Relaxed structures from a DFT study of these cases:
- a 2-atom Rh cluster on bare TiN(111), ending in Ti
- a single Rh adatom on bare TiN(111), ending in Ti
- a 3-atom Rh cluster on bare TiN(111), ending in Ti
- a 4-atom Rh cluster on bare TiN(111), ending in Ti
- a 5-atom Rh cluster on bare TiN(111), ending in Ti
- a 6-atom Rh cluster on bare TiN(111), ending in Ti

They can include metastable forms and reference structures, such as a clean host or a free molecule. Learned potentials proposed many of the starting structures, and made any amorphous part.

A slab (N36O12RhTi48, net moment 2.6 μB), relaxed in PBEsol with the first 48 atoms held:
97
Lattice="10.3475 0 0 -5.1737 8.9612 0 0 0 26.7" pbc="T T F"
O 1.725 0 2
O 6.898 0 2
O -0.862 1.494 2
O 4.311 1.494 2
O 1.725 2.987 2
O 6.898 2.987 2
O -0.862 4.481 2
O 4.311 4.481 2
O -3.449 5.974 2
O 1.725 5.974 2
O -0.862 7.468 2
O 4.311 7.468 2
Ti 3.449 0 2.95
Ti 8.623 0 2.95
Ti 0.862 1.494 2.95
Ti 6.036 1.494 2.95
Ti -1.725 2.987 2.95
Ti 3.449 2.987 2.95
Ti 0.862 4.481 2.95
Ti 6.036 4.481 2.95
Ti -1.725 5.974 2.95
Ti 3.449 5.974 2.95
Ti -4.312 7.468 2.95
Ti 0.862 7.468 2.95
N 0 0 4.17
N 5.174 0 4.17
N 2.587 1.494 4.17
N 7.761 1.494 4.17
N 0 2.987 4.17
N 5.174 2.987 4.17
N -2.587 4.481 4.17
N 2.587 4.481 4.17
N 0 5.974 4.17
N 5.174 5.974 4.17
N -2.587 7.468 4.17
N 2.587 7.468 4.17
Ti 1.725 0 5.389
Ti 6.898 0 5.389
Ti -0.862 1.494 5.389
Ti 4.311 1.494 5.389
Ti 1.725 2.987 5.389
Ti 6.898 2.987 5.389
Ti -0.862 4.481 5.389
Ti 4.311 4.481 5.389
Ti -3.449 5.974 5.389
Ti 1.725 5.974 5.389
Ti -0.862 7.468 5.389
Ti 4.311 7.468 5.389
N 3.443 0.001 6.613
N 8.627 0.007 6.606
N 0.866 1.498 6.613
N 6.038 1.49 6.612
N -1.722 2.993 6.613
N 3.451 2.982 6.613
N 0.864 4.484 6.611
N 6.04 4.476 6.613
N -1.731 5.973 6.613
N 3.453 5.968 6.606
N 0.855 7.467 6.606
N 6.032 7.468 6.612
Ti 0.002 0.012 7.838
Ti 2.587 1.494 7.849
Ti 7.77 1.502 7.838
Ti 0.007 2.999 7.84
Ti 5.181 2.975 7.839
Ti -2.587 4.48 7.849
Ti 2.596 4.472 7.838
Ti -0.012 5.978 7.838
Ti 5.176 5.961 7.838
Ti -2.601 7.468 7.839
Ti 2.586 7.467 7.806
Ti -0.012 8.957 7.838
N 6.895 0.006 9.032
N 1.721 5.968 9.032
N 4.318 7.468 9.032
N -0.856 1.504 9.066
N 4.314 1.492 9.071
N 1.724 2.99 9.071
N 6.898 2.985 9.071
N -0.86 4.482 9.071
N 4.317 4.47 9.067
N 6.896 5.976 9.071
N -0.874 7.468 9.067
N -3.451 8.96 9.071
Ti 0.853 1.491 10.142
Ti 3.452 2.997 10.142
Ti 8.625 2.978 10.142
Ti 6.027 4.484 10.142
Ti -1.717 5.982 10.142
Ti -1.717 8.955 10.142
Ti 6.04 1.488 10.153
Ti 0.866 4.488 10.153
Ti 3.412 6.041 10.176
Ti 0.939 7.468 10.176
Ti 6.029 7.468 10.153
Ti 3.411 8.896 10.176
Rh 2.59 7.47 11.954

A slab (N36O12RhTi48, net moment 6.4 μB), relaxed in r2SCAN+rVV10 with the first 48 atoms held:
97
Lattice="10.3475 0 0 -5.1737 8.9612 0 0 0 26.7" pbc="T T F"
O 1.725 0 2
O 6.898 0 2
O -0.862 1.494 2
O 4.311 1.494 2
O 1.725 2.987 2
O 6.898 2.987 2
O -0.862 4.481 2
O 4.311 4.481 2
O -3.449 5.974 2
O 1.725 5.974 2
O -0.862 7.468 2
O 4.311 7.468 2
Ti 3.449 0 2.95
Ti 8.623 0 2.95
Ti 0.862 1.494 2.95
Ti 6.036 1.494 2.95
Ti -1.725 2.987 2.95
Ti 3.449 2.987 2.95
Ti 0.862 4.481 2.95
Ti 6.036 4.481 2.95
Ti -1.725 5.974 2.95
Ti 3.449 5.974 2.95
Ti -4.312 7.468 2.95
Ti 0.862 7.468 2.95
N 0 0 4.17
N 5.174 0 4.17
N 2.587 1.494 4.17
N 7.761 1.494 4.17
N 0 2.987 4.17
N 5.174 2.987 4.17
N -2.587 4.481 4.17
N 2.587 4.481 4.17
N 0 5.974 4.17
N 5.174 5.974 4.17
N -2.587 7.468 4.17
N 2.587 7.468 4.17
Ti 1.725 0 5.389
Ti 6.898 0 5.389
Ti -0.862 1.494 5.389
Ti 4.311 1.494 5.389
Ti 1.725 2.987 5.389
Ti 6.898 2.987 5.389
Ti -0.862 4.481 5.389
Ti 4.311 4.481 5.389
Ti -3.449 5.974 5.389
Ti 1.725 5.974 5.389
Ti -0.862 7.468 5.389
Ti 4.311 7.468 5.389
N 3.445 0.002 6.628
N 8.625 0.004 6.62
N 0.866 1.497 6.629
N 6.038 1.49 6.627
N -1.724 2.992 6.628
N 3.45 2.982 6.629
N 0.864 4.485 6.627
N 6.04 4.478 6.628
N -1.729 5.973 6.629
N 3.452 5.97 6.62
N 0.857 7.468 6.62
N 6.032 7.468 6.627
Ti 2.587 7.468 7.838
Ti 0.002 0.011 7.863
Ti 2.587 1.494 7.878
Ti 7.769 1.5 7.863
Ti 0.006 2.998 7.86
Ti 5.18 2.976 7.86
Ti -2.587 4.481 7.878
Ti 2.595 4.474 7.863
Ti -0.01 5.978 7.862
Ti 5.176 5.963 7.862
Ti -2.6 7.468 7.86
Ti -0.01 8.957 7.862
N 6.896 0.004 9.065
N -0.855 1.507 9.078
N 4.313 1.497 9.089
N 1.721 2.988 9.089
N 6.895 2.987 9.089
N -0.86 4.478 9.089
N 4.319 4.467 9.078
N -3.448 5.977 9.089
N 1.723 5.971 9.065
N -0.878 7.468 9.078
N 4.316 7.468 9.065
N -3.448 8.958 9.089
Ti 0.847 1.486 10.207
Ti 6.039 1.489 10.211
Ti 3.45 3.004 10.207
Ti 8.623 2.97 10.207
Ti 0.865 4.486 10.211
Ti 6.021 4.489 10.207
Ti -1.71 5.983 10.207
Ti 3.42 6.026 10.232
Ti 0.922 7.468 10.231
Ti 6.03 7.468 10.212
Ti 3.419 8.909 10.232
Ti -1.71 8.952 10.207
Rh 2.588 7.468 11.993

A slab (N36O12RhTi48, net moment 4.3 μB), relaxed in RPBE with the first 48 atoms held:
97
Lattice="10.3475 0 0 -5.1737 8.9612 0 0 0 26.7" pbc="T T F"
O 1.725 0 2
O 6.898 0 2
O -0.862 1.494 2
O 4.311 1.494 2
O 1.725 2.987 2
O 6.898 2.987 2
O -0.862 4.481 2
O 4.311 4.481 2
O -3.449 5.974 2
O 1.725 5.974 2
O -0.862 7.468 2
O 4.311 7.468 2
Ti 3.449 0 2.95
Ti 8.623 0 2.95
Ti 0.862 1.494 2.95
Ti 6.036 1.494 2.95
Ti -1.725 2.987 2.95
Ti 3.449 2.987 2.95
Ti 0.862 4.481 2.95
Ti 6.036 4.481 2.95
Ti -1.725 5.974 2.95
Ti 3.449 5.974 2.95
Ti -4.312 7.468 2.95
Ti 0.862 7.468 2.95
N 0 0 4.17
N 5.174 0 4.17
N 2.587 1.494 4.17
N 7.761 1.494 4.17
N 0 2.987 4.17
N 5.174 2.987 4.17
N -2.587 4.481 4.17
N 2.587 4.481 4.17
N 0 5.974 4.17
N 5.174 5.974 4.17
N -2.587 7.468 4.17
N 2.587 7.468 4.17
Ti 1.725 0 5.389
Ti 6.898 0 5.389
Ti -0.862 1.494 5.389
Ti 4.311 1.494 5.389
Ti 1.725 2.987 5.389
Ti 6.898 2.987 5.389
Ti -0.862 4.481 5.389
Ti 4.311 4.481 5.389
Ti -3.449 5.974 5.389
Ti 1.725 5.974 5.389
Ti -0.862 7.468 5.389
Ti 4.311 7.468 5.389
N 3.445 0.001 6.662
N 8.626 0.005 6.654
N 0.865 1.497 6.661
N 6.038 1.491 6.66
N -1.723 2.991 6.661
N 3.451 2.983 6.662
N 0.864 4.484 6.66
N 6.039 4.478 6.662
N -1.729 5.973 6.662
N 3.452 5.97 6.655
N 0.857 7.468 6.655
N 6.032 7.468 6.66
Ti 0.002 0.011 7.918
Ti 2.587 1.494 7.93
Ti 7.77 1.501 7.918
Ti 0.006 2.998 7.918
Ti 5.18 2.976 7.918
Ti -2.587 4.481 7.93
Ti 2.596 4.474 7.918
Ti -0.01 5.979 7.918
Ti 5.175 5.963 7.918
Ti -2.6 7.468 7.918
Ti 2.587 7.468 7.895
Ti -0.01 8.957 7.918
N 6.896 0.005 9.143
N 1.722 5.97 9.143
N 4.316 7.468 9.143
N -0.856 1.505 9.165
N 4.313 1.494 9.169
N 1.723 2.989 9.169
N 6.897 2.986 9.169
N -0.861 4.48 9.169
N 4.318 4.469 9.165
N -3.45 5.976 9.169
N -0.876 7.468 9.165
N -3.45 8.96 9.169
Ti 0.853 1.49 10.295
Ti 6.038 1.491 10.304
Ti 3.451 2.997 10.295
Ti 8.625 2.977 10.295
Ti 0.864 4.483 10.304
Ti 6.026 4.484 10.295
Ti -1.717 5.981 10.295
Ti 3.419 6.027 10.329
Ti 0.924 7.468 10.329
Ti 6.033 7.468 10.304
Ti 3.419 8.908 10.33
Ti -1.717 8.954 10.295
Rh 2.588 7.469 12.155

A slab (N36O12Rh2Ti48), relaxed in PBEsol with the first 48 atoms held:
98
Lattice="10.3475 0 0 -5.1737 8.9612 0 0 0 26.7" pbc="T T F"
O 1.725 0 2
O 6.898 0 2
O -0.862 1.494 2
O 4.311 1.494 2
O 1.725 2.987 2
O 6.898 2.987 2
O -0.862 4.481 2
O 4.311 4.481 2
O -3.449 5.974 2
O 1.725 5.974 2
O -0.862 7.468 2
O 4.311 7.468 2
Ti 3.449 0 2.95
Ti 8.623 0 2.95
Ti 0.862 1.494 2.95
Ti 6.036 1.494 2.95
Ti -1.725 2.987 2.95
Ti 3.449 2.987 2.95
Ti 0.862 4.481 2.95
Ti 6.036 4.481 2.95
Ti -1.725 5.974 2.95
Ti 3.449 5.974 2.95
Ti -4.312 7.468 2.95
Ti 0.862 7.468 2.95
N 0 0 4.17
N 5.174 0 4.17
N 2.587 1.494 4.17
N 7.761 1.494 4.17
N 0 2.987 4.17
N 5.174 2.987 4.17
N -2.587 4.481 4.17
N 2.587 4.481 4.17
N 0 5.974 4.17
N 5.174 5.974 4.17
N -2.587 7.468 4.17
N 2.587 7.468 4.17
Ti 1.725 0 5.389
Ti 6.898 0 5.389
Ti -0.862 1.494 5.389
Ti 4.311 1.494 5.389
Ti 1.725 2.987 5.389
Ti 6.898 2.987 5.389
Ti -0.862 4.481 5.389
Ti 4.311 4.481 5.389
Ti -3.449 5.974 5.389
Ti 1.725 5.974 5.389
Ti -0.862 7.468 5.389
Ti 4.311 7.468 5.389
N 8.625 0.003 6.614
N 0.873 1.485 6.606
N 6.028 1.498 6.613
N 3.446 2.99 6.616
N 8.618 2.989 6.604
N 0.872 4.493 6.607
N 6.028 4.482 6.612
N -1.722 5.976 6.613
N 3.449 5.982 6.617
N -4.305 7.46 6.614
N 0.868 7.481 6.616
N -1.722 8.957 6.617
Ti 7.74 1.499 7.832
Ti 0.031 2.989 7.795
Ti 5.164 2.99 7.849
Ti 7.74 4.479 7.831
Ti 0.015 5.996 7.837
Ti 5.173 5.97 7.849
Ti -5.157 8.942 7.836
Ti 5.174 0.009 7.85
Ti 2.583 1.482 7.85
Ti 2.582 4.495 7.851
Ti -2.583 7.449 7.858
Ti 2.59 7.49 7.86
N -0.854 1.495 8.958
N 1.736 2.99 9.048
N -0.854 4.486 8.96
N 6.89 0.004 9.078
N 4.311 1.496 9.078
N 6.886 2.991 9.063
N 4.31 4.486 9.078
N 1.726 5.987 9.074
N 6.888 5.978 9.077
N -0.857 7.471 9.074
N 4.316 7.47 9.074
N -3.444 8.955 9.073
Ti 3.441 2.993 10.14
Ti 3.45 5.984 10.146
Ti -1.722 8.96 10.148
Ti 8.658 0.08 10.189
Ti 0.807 1.513 10.174
Ti 6.048 1.496 10.151
Ti -1.688 2.995 10.152
Ti 0.806 4.471 10.179
Ti 6.047 4.489 10.151
Ti -1.693 5.908 10.187
Ti -4.319 7.492 10.16
Ti 0.854 7.459 10.162
Rh -0.777 1.533 11.946
Rh -0.787 4.469 11.947

A slab (N36O12Rh2Ti48), relaxed in PBEsol with the first 48 atoms held:
98
Lattice="10.3475 0 0 -5.1737 8.9612 0 0 0 26.7" pbc="T T F"
O 1.725 0 2
O 6.898 0 2
O -0.862 1.494 2
O 4.311 1.494 2
O 1.725 2.987 2
O 6.898 2.987 2
O -0.862 4.481 2
O 4.311 4.481 2
O -3.449 5.974 2
O 1.725 5.974 2
O -0.862 7.468 2
O 4.311 7.468 2
Ti 3.449 0 2.95
Ti 8.623 0 2.95
Ti 0.862 1.494 2.95
Ti 6.036 1.494 2.95
Ti -1.725 2.987 2.95
Ti 3.449 2.987 2.95
Ti 0.862 4.481 2.95
Ti 6.036 4.481 2.95
Ti -1.725 5.974 2.95
Ti 3.449 5.974 2.95
Ti -4.312 7.468 2.95
Ti 0.862 7.468 2.95
N 0 0 4.17
N 5.174 0 4.17
N 2.587 1.494 4.17
N 7.761 1.494 4.17
N 0 2.987 4.17
N 5.174 2.987 4.17
N -2.587 4.481 4.17
N 2.587 4.481 4.17
N 0 5.974 4.17
N 5.174 5.974 4.17
N -2.587 7.468 4.17
N 2.587 7.468 4.17
Ti 1.725 0 5.389
Ti 6.898 0 5.389
Ti -0.862 1.494 5.389
Ti 4.311 1.494 5.389
Ti 1.725 2.987 5.389
Ti 6.898 2.987 5.389
Ti -0.862 4.481 5.389
Ti 4.311 4.481 5.389
Ti -3.449 5.974 5.389
Ti 1.725 5.974 5.389
Ti -0.862 7.468 5.389
Ti 4.311 7.468 5.389
N 3.444 0.006 6.613
N 0.852 1.492 6.614
N 6.032 1.487 6.598
N -1.723 2.994 6.607
N 3.438 2.988 6.61
N 0.86 4.486 6.615
N 6.041 4.486 6.607
N -1.719 5.983 6.614
N 3.453 5.965 6.614
N -4.306 7.469 6.615
N 0.87 7.466 6.613
N 3.456 8.952 6.61
Ti 2.567 1.502 7.846
Ti 7.764 1.481 7.808
Ti -0.009 3.003 7.841
Ti 5.161 2.984 7.807
Ti -2.576 4.5 7.837
Ti 2.571 4.476 7.847
Ti 0.011 5.987 7.846
Ti 5.192 5.975 7.841
Ti -2.582 7.484 7.846
Ti 2.604 7.454 7.846
Ti 5.177 8.945 7.848
Ti -0.004 8.954 7.829
N -0.858 1.491 9.038
N 4.299 1.486 9.041
N 6.901 2.992 9
N 4.307 4.483 9.038
N 1.724 8.946 9.041
N 1.724 0.003 9.08
N 1.709 2.987 9.079
N -0.857 4.494 9.074
N -3.44 5.986 9.074
N 1.727 5.975 9.08
N -0.859 7.474 9.076
N 4.319 7.455 9.079
Ti 0.86 4.474 10.145
Ti -1.727 5.97 10.135
Ti 6.031 7.462 10.145
Ti 3.457 0.015 10.152
Ti 8.581 0.065 10.184
Ti 0.854 1.494 10.152
Ti 6.068 1.551 10.16
Ti 8.582 2.921 10.186
Ti 3.526 2.984 10.184
Ti 5.999 4.412 10.184
Ti 3.454 5.967 10.152
Ti 0.87 7.482 10.151
Rh 7.767 1.575 11.96
Rh 5.249 3.03 11.959

A slab (N36O12Rh2Ti48, net moment 4.9 μB), relaxed in r2SCAN+rVV10 with the first 48 atoms held:
98
Lattice="10.3475 0 0 -5.1737 8.9612 0 0 0 26.7" pbc="T T F"
O 1.725 0 2
O 6.898 0 2
O -0.862 1.494 2
O 4.311 1.494 2
O 1.725 2.987 2
O 6.898 2.987 2
O -0.862 4.481 2
O 4.311 4.481 2
O -3.449 5.974 2
O 1.725 5.974 2
O -0.862 7.468 2
O 4.311 7.468 2
Ti 3.449 0 2.95
Ti 8.623 0 2.95
Ti 0.862 1.494 2.95
Ti 6.036 1.494 2.95
Ti -1.725 2.987 2.95
Ti 3.449 2.987 2.95
Ti 0.862 4.481 2.95
Ti 6.036 4.481 2.95
Ti -1.725 5.974 2.95
Ti 3.449 5.974 2.95
Ti -4.312 7.468 2.95
Ti 0.862 7.468 2.95
N 0 0 4.17
N 5.174 0 4.17
N 2.587 1.494 4.17
N 7.761 1.494 4.17
N 0 2.987 4.17
N 5.174 2.987 4.17
N -2.587 4.481 4.17
N 2.587 4.481 4.17
N 0 5.974 4.17
N 5.174 5.974 4.17
N -2.587 7.468 4.17
N 2.587 7.468 4.17
Ti 1.725 0 5.389
Ti 6.898 0 5.389
Ti -0.862 1.494 5.389
Ti 4.311 1.494 5.389
Ti 1.725 2.987 5.389
Ti 6.898 2.987 5.389
Ti -0.862 4.481 5.389
Ti 4.311 4.481 5.389
Ti -3.449 5.974 5.389
Ti 1.725 5.974 5.389
Ti -0.862 7.468 5.389
Ti 4.311 7.468 5.389
N 3.445 0.006 6.626
N 0.853 1.494 6.629
N 6.033 1.489 6.613
N -1.725 2.991 6.62
N 3.44 2.988 6.623
N 0.861 4.485 6.631
N 6.04 4.482 6.62
N -1.72 5.982 6.629
N 3.453 5.966 6.629
N -4.307 7.469 6.631
N 0.87 7.467 6.626
N 3.455 8.954 6.623
Ti 7.762 1.479 7.837
Ti 5.16 2.981 7.837
Ti -0.003 8.956 7.85
Ti 2.57 1.503 7.868
Ti -0.009 3.002 7.863
Ti -2.576 4.499 7.852
Ti 2.574 4.478 7.871
Ti 0.008 5.986 7.872
Ti 5.191 5.974 7.863
Ti -2.581 7.48 7.872
Ti 2.603 7.458 7.868
Ti 5.178 8.949 7.87
N 6.897 2.985 9.036
N 1.725 0.002 9.097
N -0.861 1.492 9.068
N 4.301 1.494 9.071
N 1.709 2.984 9.086
N -0.852 4.495 9.082
N 4.309 4.481 9.068
N -3.442 5.99 9.082
N 1.726 5.976 9.097
N -0.862 7.468 9.097
N 4.316 7.453 9.086
N 1.73 8.952 9.071
Ti 3.461 0.017 10.205
Ti 8.592 0.047 10.241
Ti 0.856 1.5 10.217
Ti 6.059 1.535 10.24
Ti 8.588 2.941 10.237
Ti 3.505 2.985 10.241
Ti 6.014 4.427 10.237
Ti 0.866 4.464 10.208
Ti -1.737 5.953 10.198
Ti 3.458 5.972 10.217
Ti 0.871 7.487 10.205
Ti 6.02 7.462 10.208
Rh 7.791 1.574 12.003
Rh 5.231 3.053 12.003

A slab (N36O12Rh2Ti48, net moment 2.4 μB), relaxed in RPBE with the first 48 atoms held:
98
Lattice="10.3475 0 0 -5.1737 8.9612 0 0 0 26.7" pbc="T T F"
O 1.725 0 2
O 6.898 0 2
O -0.862 1.494 2
O 4.311 1.494 2
O 1.725 2.987 2
O 6.898 2.987 2
O -0.862 4.481 2
O 4.311 4.481 2
O -3.449 5.974 2
O 1.725 5.974 2
O -0.862 7.468 2
O 4.311 7.468 2
Ti 3.449 0 2.95
Ti 8.623 0 2.95
Ti 0.862 1.494 2.95
Ti 6.036 1.494 2.95
Ti -1.725 2.987 2.95
Ti 3.449 2.987 2.95
Ti 0.862 4.481 2.95
Ti 6.036 4.481 2.95
Ti -1.725 5.974 2.95
Ti 3.449 5.974 2.95
Ti -4.312 7.468 2.95
Ti 0.862 7.468 2.95
N 0 0 4.17
N 5.174 0 4.17
N 2.587 1.494 4.17
N 7.761 1.494 4.17
N 0 2.987 4.17
N 5.174 2.987 4.17
N -2.587 4.481 4.17
N 2.587 4.481 4.17
N 0 5.974 4.17
N 5.174 5.974 4.17
N -2.587 7.468 4.17
N 2.587 7.468 4.17
Ti 1.725 0 5.389
Ti 6.898 0 5.389
Ti -0.862 1.494 5.389
Ti 4.311 1.494 5.389
Ti 1.725 2.987 5.389
Ti 6.898 2.987 5.389
Ti -0.862 4.481 5.389
Ti 4.311 4.481 5.389
Ti -3.449 5.974 5.389
Ti 1.725 5.974 5.389
Ti -0.862 7.468 5.389
Ti 4.311 7.468 5.389
N 6.033 1.489 6.649
N 3.447 0.006 6.66
N 0.855 1.493 6.661
N -1.724 2.992 6.654
N 3.442 2.988 6.657
N 0.86 4.486 6.662
N 6.04 4.483 6.654
N -1.721 5.981 6.662
N 3.452 5.967 6.661
N -4.306 7.469 6.662
N 0.869 7.468 6.66
N 3.454 8.955 6.657
Ti 2.569 1.502 7.925
Ti 7.762 1.481 7.895
Ti -0.011 3.002 7.919
Ti 5.162 2.982 7.895
Ti -2.578 4.497 7.917
Ti 2.572 4.478 7.925
Ti 0.009 5.988 7.925
Ti 5.192 5.972 7.919
Ti -2.579 7.483 7.925
Ti 2.603 7.457 7.924
Ti 5.178 8.947 7.924
Ti -0.001 8.959 7.912
N -0.857 1.491 9.145
N 6.899 2.989 9.118
N 4.306 4.484 9.145
N 1.726 0.002 9.176
N 4.299 1.489 9.153
N 1.706 2.988 9.17
N -0.856 4.495 9.169
N -3.439 5.987 9.169
N 1.726 5.976 9.176
N -0.859 7.473 9.175
N 4.321 7.452 9.17
N 1.726 8.949 9.152
Ti 3.458 0.013 10.301
Ti 8.594 0.05 10.327
Ti 0.86 1.496 10.302
Ti 6.066 1.547 10.332
Ti 8.589 2.929 10.338
Ti 3.506 2.987 10.328
Ti 6.003 4.423 10.336
Ti 0.859 4.473 10.292
Ti -1.729 5.968 10.284
Ti 3.452 5.973 10.302
Ti 0.87 7.483 10.301
Ti 6.031 7.462 10.292
Rh 7.808 1.558 12.162
Rh 5.211 3.059 12.161

A slab (N36O12Rh3Ti48), relaxed in PBEsol with the first 48 atoms held:
99
Lattice="10.3475 0 0 -5.1737 8.9612 0 0 0 26.7" pbc="T T F"
O 1.725 0 2
O 6.898 0 2
O -0.862 1.494 2
O 4.311 1.494 2
O 1.725 2.987 2
O 6.898 2.987 2
O -0.862 4.481 2
O 4.311 4.481 2
O -3.449 5.974 2
O 1.725 5.974 2
O -0.862 7.468 2
O 4.311 7.468 2
Ti 3.449 0 2.95
Ti 8.623 0 2.95
Ti 0.862 1.494 2.95
Ti 6.036 1.494 2.95
Ti -1.725 2.987 2.95
Ti 3.449 2.987 2.95
Ti 0.862 4.481 2.95
Ti 6.036 4.481 2.95
Ti -1.725 5.974 2.95
Ti 3.449 5.974 2.95
Ti -4.312 7.468 2.95
Ti 0.862 7.468 2.95
N 0 0 4.17
N 5.174 0 4.17
N 2.587 1.494 4.17
N 7.761 1.494 4.17
N 0 2.987 4.17
N 5.174 2.987 4.17
N -2.587 4.481 4.17
N 2.587 4.481 4.17
N 0 5.974 4.17
N 5.174 5.974 4.17
N -2.587 7.468 4.17
N 2.587 7.468 4.17
Ti 1.725 0 5.389
Ti 6.898 0 5.389
Ti -0.862 1.494 5.389
Ti 4.311 1.494 5.389
Ti 1.725 2.987 5.389
Ti 6.898 2.987 5.389
Ti -0.862 4.481 5.389
Ti 4.311 4.481 5.389
Ti -3.449 5.974 5.389
Ti 1.725 5.974 5.389
Ti -0.862 7.468 5.389
Ti 4.311 7.468 5.389
N 8.622 0.009 6.612
N 0.858 1.5 6.611
N 6.037 1.483 6.614
N 3.457 2.981 6.599
N 8.617 2.991 6.618
N 0.855 4.481 6.609
N 6.037 4.481 6.61
N -1.731 5.97 6.618
N 3.457 5.98 6.599
N -4.311 7.479 6.613
N 0.858 7.461 6.611
N -1.726 8.952 6.612
Ti -0.015 0.026 7.846
Ti 2.597 1.483 7.819
Ti 7.757 1.498 7.847
Ti -0.017 2.999 7.842
Ti 5.184 2.98 7.83
Ti 2.604 4.481 7.798
Ti -0.017 5.962 7.842
Ti 5.185 5.981 7.83
Ti -2.591 7.463 7.847
Ti 2.597 7.478 7.819
Ti -0.015 8.935 7.846
Ti 7.744 4.48 7.852
N 6.894 0.005 9.048
N 4.325 1.485 9.049
N 1.722 2.988 9.012
N 4.331 4.481 9.037
N 1.722 5.973 9.012
N 4.325 7.476 9.049
N -3.453 8.957 9.048
N 9.471 1.503 9.083
N 6.895 2.983 9.081
N -0.874 4.481 9.085
N 6.895 5.978 9.081
N -0.877 7.458 9.082
Ti -1.715 2.978 10.141
Ti 6.019 4.48 10.143
Ti -1.715 5.983 10.14
Ti 3.411 0.074 10.195
Ti 0.925 1.495 10.182
Ti 6.033 1.488 10.155
Ti 3.401 2.997 10.16
Ti 0.954 4.48 10.214
Ti 3.401 5.964 10.16
Ti -4.315 7.473 10.156
Ti 0.924 7.465 10.181
Ti 3.412 8.886 10.195
Rh 2.465 1.621 11.967
Rh 2.519 4.479 11.973
Rh 2.463 7.336 11.966

A slab (N36O12Rh3Ti48, net moment 3.3 μB), relaxed in r2SCAN+rVV10 with the first 48 atoms held:
99
Lattice="10.3475 0 0 -5.1737 8.9612 0 0 0 26.7" pbc="T T F"
O 1.725 0 2
O 6.898 0 2
O -0.862 1.494 2
O 4.311 1.494 2
O 1.725 2.987 2
O 6.898 2.987 2
O -0.862 4.481 2
O 4.311 4.481 2
O -3.449 5.974 2
O 1.725 5.974 2
O -0.862 7.468 2
O 4.311 7.468 2
Ti 3.449 0 2.95
Ti 8.623 0 2.95
Ti 0.862 1.494 2.95
Ti 6.036 1.494 2.95
Ti -1.725 2.987 2.95
Ti 3.449 2.987 2.95
Ti 0.862 4.481 2.95
Ti 6.036 4.481 2.95
Ti -1.725 5.974 2.95
Ti 3.449 5.974 2.95
Ti -4.312 7.468 2.95
Ti 0.862 7.468 2.95
N 0 0 4.17
N 5.174 0 4.17
N 2.587 1.494 4.17
N 7.761 1.494 4.17
N 0 2.987 4.17
N 5.174 2.987 4.17
N -2.587 4.481 4.17
N 2.587 4.481 4.17
N 0 5.974 4.17
N 5.174 5.974 4.17
N -2.587 7.468 4.17
N 2.587 7.468 4.17
Ti 1.725 0 5.389
Ti 6.898 0 5.389
Ti -0.862 1.494 5.389
Ti 4.311 1.494 5.389
Ti 1.725 2.987 5.389
Ti 6.898 2.987 5.389
Ti -0.862 4.481 5.389
Ti 4.311 4.481 5.389
Ti -3.449 5.974 5.389
Ti 1.725 5.974 5.389
Ti -0.862 7.468 5.389
Ti 4.311 7.468 5.389
N 8.623 0.007 6.624
N 0.86 1.501 6.623
N 6.035 1.483 6.627
N 3.456 2.983 6.613
N 8.617 2.991 6.631
N 0.86 4.481 6.623
N 6.038 4.481 6.623
N -1.73 5.971 6.631
N 3.456 5.979 6.613
N -4.313 7.478 6.627
N 0.86 7.461 6.623
N -1.725 8.954 6.624
Ti 2.598 1.485 7.843
Ti 2.608 4.481 7.829
Ti 2.598 7.477 7.843
Ti -0.015 0.025 7.865
Ti 7.758 1.498 7.868
Ti -0.017 2.999 7.861
Ti 5.182 2.981 7.852
Ti 7.746 4.481 7.876
Ti -0.017 5.962 7.861
Ti 5.182 5.981 7.852
Ti -2.59 7.464 7.868
Ti -0.015 8.937 7.864
N 1.726 2.989 9.044
N 1.726 5.973 9.044
N 1.725 -0.001 9.074
N 6.899 0.001 9.074
N 4.322 1.484 9.076
N 9.473 1.502 9.086
N 6.898 2.984 9.098
N -0.878 4.481 9.092
N 4.322 4.481 9.065
N -3.45 5.977 9.098
N -0.875 7.46 9.086
N 4.322 7.478 9.076
Ti 3.425 0.058 10.248
Ti 0.907 1.494 10.238
Ti 6.034 1.489 10.212
Ti -1.704 2.971 10.197
Ti 3.414 2.994 10.227
Ti 6.01 4.481 10.204
Ti -1.704 5.99 10.197
Ti 3.414 5.968 10.227
Ti -4.314 7.472 10.211
Ti 0.907 7.468 10.238
Ti 3.424 8.903 10.248
Ti 0.933 4.481 10.268
Rh 2.467 1.589 12.009
Rh 2.517 4.481 12.024
Rh 2.467 7.373 12.009
